Relaxed structures: Fm-3m Pt(100) on Fm-3m LaS(100)

9 cells of Pt(100) on 4 of LaS(100), with [01-1] along [011]; the film is strained by −0.6% and −0.6% in the plane and +1.1% along its normal. The learned potential PET-MAD placed the film on the substrate, for up to three pairs of terminations. DFT then relaxed up to 6 Å on each side of the interface, with the rest of the substrate held and the rest of the film rigid, and the same atoms of each slab alone.

The interface (La16Pt54S16), relaxed in r2SCAN+rVV10:
86
Lattice="8.2953 0 0 0 8.2953 0 0 0 35.84" pbc="T T F"
S 4.146 0.006 7.069
S 8.294 0.006 7.069
S 4.146 4.153 7.069
S 8.294 4.153 7.069
La 2.072 2.08 7.316
La 6.219 2.08 7.316
La 2.072 6.227 7.316
La 6.219 6.227 7.316
La 0 0.004 10.113
La 4.148 0.004 10.113
S 2.072 2.078 10.122
S 6.22 2.078 10.122
La 0 4.152 10.113
La 4.148 4.152 10.113
S 2.072 6.226 10.122
S 6.22 6.226 10.122
La 2.072 2.083 13.018
La 6.219 2.081 13.028
La 2.073 6.226 13.009
La 6.218 6.228 13.018
S 0.001 0.004 13.11
S 4.143 0.005 13.113
S 4.144 4.156 13.118
S 8.294 4.157 13.114
S 2.063 2.086 15.803
S 6.223 2.076 15.801
S 2.069 6.232 15.816
S 6.216 6.24 15.803
La 0.018 4.187 16.577
La 4.118 4.183 16.591
La 0.021 8.282 16.554
La 4.114 8.284 16.573
Pt 2.223 6.04 18.841
Pt 2.224 3.26 18.936
Pt 5.001 6.038 18.94
Pt 2.223 0.511 18.955
Pt 5.002 3.259 19.046
Pt 7.75 6.04 18.956
Pt 5.005 0.509 19.089
Pt 7.752 0.51 19.124
Pt 7.753 3.257 19.08
Pt 0.868 1.894 21.042
Pt 3.592 1.894 21.023
Pt 0.876 4.675 20.973
Pt 3.585 4.675 20.958
Pt 6.369 4.668 21.021
Pt 0.874 7.387 20.995
Pt 3.585 7.386 20.977
Pt 6.369 7.393 21.045
Pt 6.369 1.894 21.101
Pt 2.231 0.497 23.001
Pt 4.979 0.494 23.016
Pt 7.769 0.493 23.02
Pt 2.231 3.278 22.998
Pt 4.98 3.281 23.012
Pt 7.768 3.283 23.015
Pt 2.23 6.03 22.997
Pt 4.983 6.03 22.999
Pt 7.764 6.029 23.001
Pt 0.846 1.885 24.969
Pt 3.611 1.885 24.969
Pt 6.376 1.885 24.969
Pt 0.846 4.65 24.969
Pt 3.611 4.65 24.969
Pt 6.376 4.65 24.969
Pt 0.846 7.415 24.969
Pt 3.611 7.415 24.969
Pt 6.376 7.415 24.969
Pt 2.229 0.502 26.949
Pt 4.994 0.502 26.949
Pt 7.759 0.502 26.949
Pt 2.229 3.267 26.949
Pt 4.994 3.267 26.949
Pt 7.759 3.267 26.949
Pt 2.229 6.032 26.949
Pt 4.994 6.032 26.949
Pt 7.759 6.032 26.949
Pt 0.847 1.887 28.881
Pt 3.612 1.887 28.881
Pt 6.377 1.887 28.881
Pt 0.847 4.652 28.881
Pt 3.612 4.652 28.881
Pt 6.377 4.652 28.881
Pt 0.847 7.417 28.881
Pt 3.612 7.417 28.881
Pt 6.377 7.417 28.881

The strained slab of Fm-3m Pt(100) alone (Pt54), relaxed in r2SCAN+rVV10:
54
Lattice="8.2953 0 0 0 8.2953 0 0 0 23.04" pbc="T T F"
Pt 2.234 0.503 6.622
Pt 4.999 0.503 6.622
Pt 7.764 0.503 6.622
Pt 2.234 3.268 6.622
Pt 4.999 3.268 6.622
Pt 7.764 3.268 6.622
Pt 2.234 6.033 6.622
Pt 4.999 6.033 6.622
Pt 7.764 6.033 6.622
Pt 0.852 1.885 8.568
Pt 3.617 1.886 8.568
Pt 6.382 1.885 8.568
Pt 0.852 4.651 8.568
Pt 3.617 4.651 8.568
Pt 6.382 4.651 8.568
Pt 0.852 7.416 8.568
Pt 3.617 7.416 8.568
Pt 6.382 7.416 8.568
Pt 2.234 0.502 10.538
Pt 4.999 0.502 10.538
Pt 7.764 0.502 10.538
Pt 2.234 3.267 10.538
Pt 4.999 3.267 10.538
Pt 7.764 3.267 10.538
Pt 2.234 6.032 10.538
Pt 4.999 6.032 10.538
Pt 7.764 6.032 10.538
Pt 0.852 1.883 12.507
Pt 3.617 1.883 12.507
Pt 6.382 1.883 12.507
Pt 0.852 4.649 12.507
Pt 3.617 4.649 12.507
Pt 6.382 4.649 12.507
Pt 0.852 7.414 12.507
Pt 3.617 7.414 12.507
Pt 6.382 7.414 12.507
Pt 2.235 0.5 14.488
Pt 5 0.5 14.488
Pt 7.765 0.5 14.488
Pt 2.235 3.266 14.488
Pt 5 3.266 14.488
Pt 7.765 3.266 14.488
Pt 2.235 6.031 14.488
Pt 5 6.031 14.488
Pt 7.765 6.031 14.488
Pt 0.853 1.885 16.419
Pt 3.618 1.885 16.419
Pt 6.383 1.885 16.419
Pt 0.853 4.651 16.419
Pt 3.618 4.651 16.419
Pt 6.383 4.651 16.419
Pt 0.853 7.416 16.419
Pt 3.618 7.416 16.419
Pt 6.383 7.416 16.419
